Relaxed structures: amorphous Si66N34 at 2.338 g/cm³

A learned potential made each cell by melting and quenching, and DFT then relaxed it at 0 K.

A cell of the glass, at a fixed density (34 N and 66 Si atoms), relaxed in r2SCAN+rVV10:
100
Lattice="11.828 0 0 0 11.828 0 0 0 11.828" pbc="T T T"
N 7.522 9.398 0.211
Si 0.119 11.119 0.151
Si 9.808 0.073 0.525
Si 8.482 7.879 0.488
N 5.482 1.229 0.781
N 3.692 10.744 0.823
N 2.088 8.413 0.978
Si 3.724 9.007 1.036
Si 7.871 10.836 1.143
Si 7.174 1.331 1.165
N 3.403 3.153 1.184
Si 1.121 1.039 1.308
Si 8.971 3.412 1.264
Si 10.998 7.532 1.298
N 4.523 5.89 1.619
Si 0.712 9.297 1.708
Si 4.51 2.024 1.95
Si 2.766 11.546 2.129
Si 3.9 4.381 2.293
Si 9.996 1.666 2.412
Si 7.61 7.14 2.531
N 4.416 8.658 2.598
Si 5.239 7.085 2.714
N 3.88 0.764 2.933
N 5.152 3.243 2.968
Si 8.971 5.24 3.043
Si 11.25 6.085 3.294
Si 7.029 10.975 3.346
Si 7.949 1.257 3.424
Si 0.308 1.81 3.412
N 2.881 4.702 3.717
Si 1.698 10.142 3.74
Si 1.148 4.155 4.056
Si 3.919 9.49 4.109
Si 4.834 11.786 4.128
Si 7.418 8.829 4.203
N 5.016 6.643 4.363
N 7.307 2.367 4.646
Si 5.581 2.81 4.572
Si 3.97 5.388 4.935
N 4.93 1.31 5.327
Si 5.371 8.128 5.306
Si 0.429 11.483 5.313
Si 8.866 5.03 5.398
N 5.082 4.152 5.541
Si 11.264 7.148 5.544
N 9.403 3.481 5.987
Si 8.684 9.382 6.031
Si 8.174 2.327 6.147
N 3.197 6.205 6.213
N 9.83 6.29 6.22
Si 11.016 9.517 6.272
N 7.493 5.449 6.445
Si 0.863 4.008 6.611
Si 1.454 6.239 6.674
Si 5.784 1.124 6.826
Si 7.655 11.401 6.806
N 8.852 0.891 6.888
Si 6.102 4.535 6.866
N 5.344 8.068 7.07
N 6.732 2.776 7.241
Si 8.499 6.603 7.337
N 8.092 8.254 7.271
Si 10.439 3.534 7.415
Si 4.201 6.796 7.569
Si 0.701 0.47 7.723
Si 10.246 1.227 7.99
N 5.192 5.4 8.099
Si 6.68 8.808 8.069
N 6.93 10.548 8.205
Si 1.871 2.541 8.272
N 5.075 0.795 8.392
Si 2.157 7.106 8.662
Si 10.694 9.518 8.726
N 8.449 6.07 9.023
Si 7.027 2.772 9.092
Si 8.99 4.373 9.203
Si 4.113 1.974 9.301
Si 6.31 11.712 9.303
N 5.398 3.192 9.64
N 7.488 1.188 9.693
N 6.638 8.254 9.688
Si 0.837 8.625 9.67
Si 0.684 10.892 9.651
Si 5.143 4.897 9.771
Si 9.263 1.187 10.222
Si 0.944 3.526 10.324
Si 7.506 6.831 10.294
Si 2.075 5.636 10.454
N 5.582 10.877 10.649
N 3.798 5.438 10.741
N 3.532 1.247 10.795
N 6.231 5.778 10.851
Si 10.173 3.404 10.97
Si 6.094 9.205 11.036
Si 4.555 0.052 11.658
Si 1.09 7.442 11.704
Si 2.445 2.335 11.774
Si 4.843 6.375 11.778
N 4.818 8.176 11.765

A cell of the glass, at a fixed density (34 N and 66 Si atoms), relaxed in r2SCAN+rVV10:
100
Lattice="11.828 0 0 0 11.828 0 0 0 11.828" pbc="T T T"
Si 2.715 10.22 0.022
Si 3.658 2.311 1.21
Si 7.724 3.793 1.205
Si 1.981 4.17 1.247
Si 8.448 6.09 1.278
Si 11.328 4.23 1.377
Si 2.298 8.342 1.601
Si 7.498 10.531 1.632
Si 3.223 11.793 1.866
Si 9.569 11.824 1.982
Si 9.586 2.639 2.111
Si 5.627 3.349 2.29
Si 8.058 8.18 2.396
Si 5.267 10.89 2.496
Si 4.4 8.7 2.617
Si 2.638 5.81 2.784
Si 10.352 5.844 2.796
Si 0.541 8.883 3.178
N 0.439 10.623 3.599
Si 4.972 5.39 3.672
Si 6.14 7.637 3.719
Si 10.064 8.085 3.869
Si 10.536 10.885 3.924
Si 6.614 2.019 3.985
Si 1.991 11.307 4.003
Si 8.862 2.793 4.303
Si 2.617 8.461 4.293
Si 1.009 5.331 4.505
Si 5.603 11.794 4.578
N 2.131 0.946 4.943
N 2.67 10.044 5.051
Si 10.192 1.044 5.275
N 4.948 4.787 5.326
Si 6.344 9.629 5.429
Si 5.615 3.203 5.68
Si 3.709 0.867 5.801
Si 2.263 6.771 5.822
Si 0.719 1.472 5.897
Si 0.995 3.813 6.233
Si 8.406 4.262 6.187
Si 9.237 7.305 6.227
N 4.322 2.336 6.468
N 8.062 5.974 6.455
N 5.026 9.353 6.497
Si 4.233 5.694 6.645
Si 3.424 9.996 6.592
N 9.427 0.923 6.765
N 6.937 3.473 6.781
Si 8.309 9.43 6.813
N 3.346 11.617 7.116
N 9.765 3.856 7.231
N 10.508 6.802 7.371
N 5.414 6.711 7.554
Si 10.344 10.421 7.667
N 0.583 4.667 7.765
Si 0.128 0.346 7.935
Si 9.652 2.147 7.872
N 3.504 4.605 7.859
Si 10.719 5.132 7.919
Si 1.732 7.643 7.903
Si 4.781 8.328 7.866
N 3.076 8.786 7.873
Si 7.077 6.209 7.965
Si 3.985 2.935 8.058
Si 11.236 8.219 8.22
Si 6.926 3.206 8.464
Si 2.054 5.368 8.566
Si 2.939 0.262 8.692
N 11.118 1.706 8.706
N 2.771 2 8.813
Si 7.257 9.004 8.947
N 8.297 2.273 8.966
N 5.431 2.574 9.013
N 7.22 4.833 9.026
N 7.881 7.364 8.991
N 1.337 11.491 9.072
N 5.525 9.024 9.259
N 10.067 5.302 9.647
N 4.328 11.764 9.704
N 10.385 8.282 9.864
Si 9.28 7.005 10.005
Si 9.735 9.967 9.967
N 7.988 9.977 10.162
Si 5.163 1.385 10.281
Si 11.222 2.105 10.379
Si 8.285 4.795 10.359
Si 4.811 10.222 10.401
Si 2.354 2.466 10.46
Si 8.237 1.826 10.625
Si 11.235 4.399 10.839
Si 1.736 4.691 10.771
Si 0.989 11.59 10.825
N 6.776 0.85 10.901
N 0.958 1.541 11.01
N 9.822 1.216 11.055
Si 6.916 10.904 11.231
N 3.892 2.123 11.308
N 7.976 3.429 11.311
N 8.522 6.22 11.354
Si 10.482 11.458 11.602

A cell of the glass, at a fixed density (34 N and 66 Si atoms), relaxed in r2SCAN+rVV10:
100
Lattice="11.828 0 0 0 11.828 0 0 0 11.828" pbc="T T T"
Si 6.308 7.394 0.136
N 1.963 5.745 0.204
N 3.297 8.061 0.731
Si 7.826 11.782 0.939
Si 4.113 0.927 1.042
Si 5.195 5.277 0.97
Si 11.712 10.152 1.087
N 11.07 3.715 1.189
N 11.327 6.698 1.195
Si 7.06 3.835 1.367
Si 4.864 8.716 1.409
Si 2.694 6.66 1.544
Si 9.279 9.917 1.506
Si 7.956 7.739 1.78
Si 5.664 11.116 1.795
Si 10.817 5.234 2.053
N 4.014 5.752 2.174
Si 8.293 1.949 2.273
Si 10.718 2.323 2.28
Si 0.124 8.028 2.278
Si 8.53 5.468 2.387
Si 0.227 0.216 2.636
N 1.575 7.162 2.79
Si 2.607 1.129 3.306
Si 3.84 4.377 3.28
Si 6.13 7.947 3.386
N 11.708 5.036 3.547
Si 10.072 9.98 3.696
N 11.102 8.504 3.802
N 11.167 11.343 4.046
Si 1.208 6.024 4.057
Si 6.058 11.73 4.173
Si 11.382 3.454 4.301
N 2.596 5.099 4.36
Si 7.516 1.829 4.514
Si 7.151 9.75 4.538
Si 8.16 5.171 4.766
Si 3.839 11.483 4.76
N 8.841 9.924 4.964
Si 6.06 6.248 5.148
Si 1.547 2.413 5.189
N 4.987 4.716 5.21
Si 6.434 3.631 5.546
N 0.781 6.857 5.537
Si 11.623 8.273 5.464
Si 0.014 11.36 5.627
Si 9.399 3.316 5.656
Si 3.333 4.782 5.864
N 0.86 9.761 5.873
N 0.909 0.974 6.007
N 2.491 3.371 6.453
N 10.309 8.321 6.647
Si 9.421 9.879 6.623
N 10.586 11.139 6.843
N 3.028 5.969 7.096
Si 1.327 6.4 7.123
Si 1.848 9.224 7.128
Si 6.013 7.261 7.237
Si 3.609 11.473 7.168
N 3.388 9.673 7.603
Si 1.487 0.739 7.665
N 0.57 5.007 7.842
N 1.128 7.923 7.94
N 8.227 9.893 7.862
Si 6.938 3.652 7.978
Si 9.369 3.366 8.057
Si 1.862 3.785 8.089
Si 10.054 7.377 8.182
Si 7.823 8.17 8.315
Si 11.319 11.5 8.398
N 1.479 2.208 8.63
Si 4.482 8.542 8.553
Si 10.916 5.145 8.787
Si 3.779 5.862 8.756
Si 5.078 0.072 8.957
Si 6.081 5.601 8.966
Si 7.26 10.756 9.1
Si 0.051 8.381 9.282
N 2.8 4.571 9.379
N 0.012 10.124 9.414
Si 10.053 1.479 9.469
N 3.491 7.448 9.539
Si 6.188 2.025 9.618
Si 6.38 8.785 10.039
Si 1.107 1.879 10.283
Si 8.031 0.696 10.444
N 1.689 0.33 10.617
N 11.229 2.15 10.57
N 11.382 5.146 10.561
N 0.893 7.812 10.714
N 2.607 9.919 10.736
Si 0.983 10.577 10.814
Si 3.367 11.519 10.813
Si 2.665 8.205 10.902
Si 2.685 4.406 11.121
N 1.526 3.165 11.327
Si 11.634 3.606 11.418
Si 0.389 6.373 11.539
Si 5.35 2.802 11.691
N 4.3 4.215 11.72

A cell of the glass, at a fixed density (34 N and 66 Si atoms), relaxed in r2SCAN+rVV10:
100
Lattice="11.828 0 0 0 11.828 0 0 0 11.828" pbc="T T T"
Si 5.997 9.524 0.3
Si 3.714 9.272 0.376
N 10.922 0.062 0.64
Si 10.465 1.817 0.649
Si 7.618 3.184 0.633
Si 9.792 10.52 0.648
N 8.263 11.32 0.629
N 0.001 7.716 1.027
Si 0.817 11.706 0.975
Si 1.173 4.142 1.081
N 8.847 2.036 1.242
Si 3.523 3.949 1.325
Si 1.268 6.45 1.273
Si 6.983 6.253 1.551
N 1.066 10.231 1.94
Si 8.123 0.632 1.954
N 1.379 1.185 2.027
N 4.089 2.399 2.011
N 10.118 9.69 2.21
Si 0.146 2.449 2.34
Si 11.698 8.975 2.261
Si 5.824 2.67 2.388
Si 6.637 8.509 2.426
Si 2.757 9.993 2.354
N 6.644 1.182 2.718
Si 2.954 1.25 2.769
N 1.899 6.277 2.924
Si 3.59 5.658 3.009
N 3.524 11.421 3.006
Si 4.574 7.784 3.434
N 8.588 11.655 3.454
Si 9.174 10.03 3.649
N 2.94 8.755 3.724
N 5.824 3.715 3.786
N 0.166 8.293 3.843
N 7.675 9.105 3.801
Si 7.325 4.694 3.939
Si 1.63 7.418 4.12
Si 7.148 0.514 4.234
Si 11.014 2.73 4.59
Si 4.261 11.39 4.65
N 5.982 11.154 4.809
Si 4.659 4.515 4.872
Si 2.907 1.433 5.153
N 10.1 9.759 5.225
Si 8.642 3.139 5.276
Si 6.718 9.582 5.25
Si 11.673 9.055 5.374
Si 2.922 9.621 5.408
N 7.605 1.629 5.464
N 1.219 10.23 5.498
Si 5.314 7.786 5.636
Si 1.018 0.087 5.686
Si 6.474 5.818 5.948
Si 0.639 4.127 6.051
Si 3.006 3.484 6.242
Si 10.896 1.052 6.358
Si 1.304 6.659 6.488
N 7.664 9.896 6.7
N 0.038 7.943 6.753
Si 9.358 10.211 6.762
N 9.503 0.121 6.868
Si 7.941 0.967 7.059
Si 3.518 8.121 7.116
N 7.099 5.755 7.618
Si 11.751 2.632 7.853
Si 6.846 10.844 8.037
N 9.941 9.387 8.219
Si 10.96 7.974 8.264
N 9.942 6.555 8.448
Si 3.164 3.712 8.652
Si 8.214 6.597 8.727
Si 4.814 9.476 8.682
Si 7.948 2.444 8.811
Si 1.684 5.628 8.788
Si 6.88 4.491 8.859
Si 1.677 2.041 9.41
N 7.78 8.089 9.449
Si 10.037 3.15 9.454
N 7.842 10.812 9.601
Si 10.512 5.427 9.691
Si 8.893 9.423 9.67
N 0.385 4.996 9.796
Si 1.805 7.805 9.773
N 0.005 7.914 9.843
N 7.856 5.422 9.975
Si 2.948 9.98 10.076
Si 4.999 3.934 10.168
Si 6.153 8.107 10.204
Si 6.539 2.008 10.674
Si 2.172 0.174 10.785
Si 0.559 3.501 10.797
N 10.78 2.735 11.026
Si 7.088 11.39 11.123
N 10.029 6.216 11.226
N 9.821 9.26 11.222
Si 10.863 7.774 11.348
Si 5.204 6.099 11.384
Si 8.441 5.501 11.621
Si 3.048 7.077 11.729

A cell of the glass, at a fixed density (34 N and 66 Si atoms), relaxed in r2SCAN+rVV10:
100
Lattice="11.828 0 0 0 11.828 0 0 0 11.828" pbc="T T T"
Si 7.437 0.645 0.07
Si 0.248 10.539 0.131
Si 1.458 8.369 0.198
Si 3.929 11.501 0.204
Si 6.064 2.361 0.867
Si 10.257 2.831 0.884
Si 7.57 4.264 0.924
Si 2.419 4.262 0.988
Si 0.761 6.087 1.15
Si 5.409 6.396 1.135
Si 5.287 8.748 1.442
Si 3.113 9.541 1.402
Si 1.752 2.053 1.524
N 8.962 3.662 1.806
N 6.898 5.617 1.808
Si 4.839 0.745 2.088
Si 8.143 0.174 2.257
Si 11.468 1.577 2.372
Si 0.029 11.031 2.528
Si 4.083 4.936 2.562
N 5.832 9.214 3.093
Si 6.185 10.939 3.145
Si 2.282 10.792 3.268
Si 2.997 1.246 3.386
N 7.993 1.565 3.406
Si 6.244 5.22 3.421
Si 8.608 3.215 3.465
Si 0.607 5.273 3.471
Si 9.804 11.247 3.657
Si 11.564 3.123 4.095
N 7.281 4.07 4.207
Si 2.724 4.844 4.451
Si 5.467 8.267 4.529
N 9.902 3.49 4.596
N 5.95 6.57 4.588
N 6.187 11.576 4.776
Si 7.558 0.793 4.875
N 3.683 8.248 4.881
N 9.003 11.566 5.195
Si 2.851 9.748 5.278
Si 2.836 2.651 5.477
Si 0.567 5.616 5.7
Si 3.177 6.784 5.727
N 6.298 9.1 5.829
Si 7.134 3.605 5.891
Si 0.495 1.981 6.035
N 7.187 1.895 6.118
N 1.368 9.72 6.241
Si 5.64 10.712 6.153
Si 10.039 4.009 6.267
Si 5.856 6.114 6.304
N 1.563 6.922 6.402
N 3.917 10.562 6.425
N 5.702 4.395 6.468
N 10.926 5.511 6.617
N 8.432 4.279 6.826
Si 9.281 11.098 6.847
Si 0.674 11.275 6.849
N 10.935 2.658 7.027
N 4.409 6.744 7.005
N 10.908 10.657 7.147
Si 4.402 3.334 7.228
N 7.257 6.81 7.15
Si 1.18 8.334 7.27
Si 7.153 8.559 7.252
N 8.689 9.48 7.501
N 6.296 11.407 7.622
Si 7.195 1.118 7.719
N 8.897 0.657 7.872
Si 8.042 5.506 8.011
N 11.421 8.036 8.049
Si 3.259 10.508 8.086
Si 11.018 6.233 8.208
N 1.851 11.523 8.204
Si 10.211 1.797 8.341
Si 10.346 9.437 8.271
Si 4.389 7.78 8.372
N 2.675 8.621 8.4
N 5.8 8.81 8.438
Si 2.31 3.522 8.737
N 9.499 5.744 8.944
Si 5.859 2.561 8.994
Si 5.534 10.475 8.979
N 11.464 0.833 9.109
Si 1.373 1.072 9.238
Si 0.938 5.326 9.5
N 9.495 2.761 9.607
Si 6.71 4.651 9.753
N 4.033 7.055 9.892
Si 2.328 7.462 9.964
Si 9.479 4.475 10.217
Si 10.657 11.396 10.158
Si 4.835 5.726 10.721
Si 3.424 3.84 10.778
Si 9.359 1.529 10.94
Si 4.695 1.904 10.875
N 7.94 4.555 11.072
Si 5.971 10.637 11.337
Si 1.864 0.497 11.508
Si 11.436 4.654 11.477

A cell of the glass, at a fixed density (34 N and 66 Si atoms), relaxed in r2SCAN+rVV10:
100
Lattice="11.828 0 0 0 11.828 0 0 0 11.828" pbc="T T T"
Si 11.489 0.825 0.081
N 7.04 4.408 0.137
N 2.739 5.424 0.231
N 6.262 1.568 0.326
N 10.032 4.613 0.3
N 8.869 2.414 0.491
Si 5.867 3.243 0.629
Si 3.796 6.689 0.758
N 11.774 7.147 0.771
N 4 10.015 0.833
Si 1.834 4.165 1.031
Si 7.02 5.938 1.006
Si 11.446 8.904 1.014
Si 3.675 11.796 1.019
Si 1.359 11.434 1.071
N 1.184 9.701 1.238
N 11.367 2.033 1.442
Si 10.122 3.217 1.406
N 5.309 6.16 1.419
Si 7.659 8.916 1.386
N 2.38 2.744 1.829
N 2.703 7.503 1.873
Si 2.759 9.246 1.885
Si 1.07 6.73 2.134
N 5.233 3.486 2.232
N 0.902 4.994 2.295
Si 0.923 1.905 2.458
N 1.194 0.262 2.697
N 3.951 0.736 2.669
N 7.347 5.415 2.704
Si 9.657 8.366 2.693
Si 3.88 2.501 2.751
Si 5.559 5.135 2.825
N 10.065 3.979 2.968
N 9.855 6.711 3.447
N 3.018 10.089 3.435
Si 8.879 5.218 3.508
Si 11.723 4.193 3.586
Si 2.654 11.802 3.575
N 0.758 7.351 3.816
N 0.616 2.684 3.936
Si 9.198 9.772 4.54
Si 4.013 5.706 4.589
Si 11.169 6.719 4.626
Si 3.646 3.391 4.941
Si 2.162 7.296 4.971
N 11.682 5.097 5.054
Si 3.038 9.43 5.068
N 2.149 0.589 5.193
N 8.626 4.79 5.212
Si 1.617 2.302 5.302
Si 11.018 10.701 5.603
Si 1.498 10.931 5.946
Si 7.836 3.381 5.973
N 10.459 7.144 6.158
Si 5.555 3.602 6.347
Si 9.281 5.798 6.546
Si 5.377 5.952 6.517
Si 7.998 9.172 6.518
N 0.623 2.881 6.603
Si 0.006 4.52 6.72
Si 10.269 8.774 6.853
Si 4.626 9.567 7.062
Si 8.228 1.2 7.282
Si 7.405 7.002 7.273
Si 10.354 0.202 7.422
N 10.203 4.593 7.409
Si 1.73 7.643 7.454
Si 6.722 10.765 7.686
Si 0.144 1.85 7.894
Si 4.066 7.337 7.856
Si 1.415 10.141 8.177
Si 5.553 2.763 8.496
Si 0.746 5.874 8.807
Si 10.991 10.228 8.847
Si 1.902 0.892 9.124
Si 4.232 0.856 9.088
Si 10.296 4.262 9.11
Si 3.58 10.396 9.067
N 11.415 2.921 9.165
Si 7.794 2.297 9.307
Si 7.15 7.539 9.627
N 8.75 3.774 9.728
N 11.067 5.711 9.836
Si 4.97 6.66 9.913
Si 4.388 4.21 9.969
Si 6.687 9.854 9.993
Si 2.214 4.859 10.427
Si 0.589 2.327 10.466
Si 4.504 9.368 11.111
N 4.23 7.645 11.204
Si 10.483 10.481 11.198
Si 4.711 1.389 11.297
N 1.219 3.685 11.293
N 4.532 3.157 11.367
Si 8.599 3.908 11.435
Si 7.843 1.2 11.589
Si 10.635 6.159 11.55
Si 8.493 7.335 11.619
Si 8.215 10.675 11.634
